Relaxed structures: R-3m Sb(0001) on Fm-3m YSb(100)

6 cells of Sb(0001) on 5 of YSb(100), with [1-210] along [011]; the film is strained by +1.1% and −2.7% in the plane and +1.0% along its normal. The learned potential PET-MAD placed the film on the substrate, for up to three pairs of terminations. DFT then relaxed up to 6 Å on each side of the interface, with the rest of the substrate held and the rest of the film rigid, and the same atoms of each slab alone.

The interface (Sb68Y20), relaxed in r2SCAN+rVV10:
88
Lattice="4.3787 0 0 0 21.8934 0 0 0 38.4" pbc="T T F"
Sb 4.376 0.008 6.501
Sb 4.376 4.386 6.501
Sb 4.376 8.765 6.501
Sb 4.376 13.144 6.501
Sb 4.376 17.522 6.501
Y 2.186 2.198 6.75
Y 2.186 6.577 6.75
Y 2.186 10.955 6.75
Y 2.186 15.334 6.75
Y 2.186 19.713 6.75
Y 0.001 0.006 9.659
Sb 2.188 2.196 9.739
Y 0.001 4.385 9.659
Sb 2.188 6.575 9.739
Y 0.001 8.764 9.659
Sb 2.188 10.953 9.739
Y 0.001 13.142 9.659
Sb 2.188 15.332 9.739
Y 0.001 17.521 9.659
Sb 2.188 19.711 9.739
Sb 0.005 0.012 12.736
Sb 0.001 4.385 12.736
Y 2.195 2.197 12.802
Y 2.185 6.574 12.809
Sb 0 8.762 12.77
Y 2.196 10.956 12.831
Sb 0.006 13.141 12.822
Y 2.192 15.331 12.825
Sb 0.001 17.527 12.763
Y 2.192 19.715 12.806
Y 4.374 0.031 15.767
Y 0.013 4.345 15.768
Y 4.353 8.701 15.821
Y 0.03 17.583 15.81
Sb 2.2 2.192 15.928
Sb 2.151 6.511 15.932
Y 0.009 13.154 15.921
Sb 2.157 15.386 15.947
Sb 2.221 19.77 15.927
Sb 2.24 10.908 15.973
Sb 1.057 4.044 18.828
Sb 3.357 0.272 18.854
Sb 3.378 7.805 18.863
Sb 0.995 18.422 18.903
Sb 3.439 14.78 19.026
Sb 1.012 11.462 19.051
Sb 1.145 1.552 20.345
Sb 3.261 5.298 20.335
Sb 1.181 8.94 20.448
Sb 3.216 19.702 20.397
Sb 1.216 16.035 20.527
Sb 3.214 12.461 20.72
Sb 3.302 2.692 22.769
Sb 1.095 6.349 22.776
Sb 3.298 9.993 22.788
Sb 1.1 13.633 22.801
Sb 3.301 17.267 22.779
Sb 1.092 20.924 22.769
Sb 3.292 0.232 24.317
Sb 1.103 3.881 24.317
Sb 3.292 7.53 24.317
Sb 1.103 11.179 24.317
Sb 3.292 14.828 24.317
Sb 1.103 18.477 24.317
Sb 1.103 1.471 26.599
Sb 3.292 5.12 26.599
Sb 1.103 8.769 26.599
Sb 3.292 12.418 26.599
Sb 1.103 16.067 26.599
Sb 3.292 19.716 26.599
Sb 3.293 2.656 28.105
Sb 1.104 6.305 28.105
Sb 3.293 9.954 28.105
Sb 1.104 13.603 28.105
Sb 3.293 17.252 28.105
Sb 1.104 20.901 28.105
Sb 3.295 0.175 30.457
Sb 1.106 3.824 30.457
Sb 3.295 7.473 30.457
Sb 1.106 11.122 30.457
Sb 3.295 14.771 30.457
Sb 1.106 18.419 30.457
Sb 1.106 1.358 31.977
Sb 3.296 5.007 31.977
Sb 1.106 8.656 31.977
Sb 3.296 12.305 31.977
Sb 1.106 15.953 31.977
Sb 3.296 19.602 31.977

The strained slab of R-3m Sb(0001) alone (Sb48), relaxed in r2SCAN+rVV10:
48
Lattice="4.3787 0 0 0 21.8934 0 0 0 26.88" pbc="T T F"
Sb 3.297 0.327 6.899
Sb 1.107 3.976 6.9
Sb 3.297 7.625 6.899
Sb 1.108 11.274 6.899
Sb 3.298 14.923 6.899
Sb 1.109 18.571 6.899
Sb 1.108 1.524 8.435
Sb 3.296 5.174 8.434
Sb 1.108 8.823 8.434
Sb 3.297 12.472 8.434
Sb 1.108 16.121 8.434
Sb 3.298 19.77 8.434
Sb 3.297 2.683 10.771
Sb 1.108 6.331 10.771
Sb 3.297 9.98 10.771
Sb 1.108 13.629 10.771
Sb 3.297 17.278 10.772
Sb 1.108 20.927 10.772
Sb 3.297 0.227 12.299
Sb 1.108 3.876 12.299
Sb 3.297 7.524 12.299
Sb 1.108 11.173 12.299
Sb 3.297 14.822 12.299
Sb 1.108 18.471 12.299
Sb 1.108 1.466 14.581
Sb 3.298 5.115 14.581
Sb 1.108 8.764 14.581
Sb 3.298 12.413 14.581
Sb 1.108 16.062 14.581
Sb 3.298 19.71 14.581
Sb 3.299 2.651 16.088
Sb 1.109 6.3 16.088
Sb 3.299 9.948 16.088
Sb 1.109 13.597 16.088
Sb 3.299 17.246 16.088
Sb 1.109 20.895 16.088
Sb 3.301 0.17 18.439
Sb 1.111 3.818 18.439
Sb 3.301 7.467 18.439
Sb 1.111 11.116 18.439
Sb 3.301 14.765 18.439
Sb 1.111 18.414 18.439
Sb 1.112 1.353 19.959
Sb 3.301 5.001 19.959
Sb 1.112 8.65 19.959
Sb 3.301 12.299 19.959
Sb 1.112 15.948 19.959
Sb 3.301 19.597 19.959
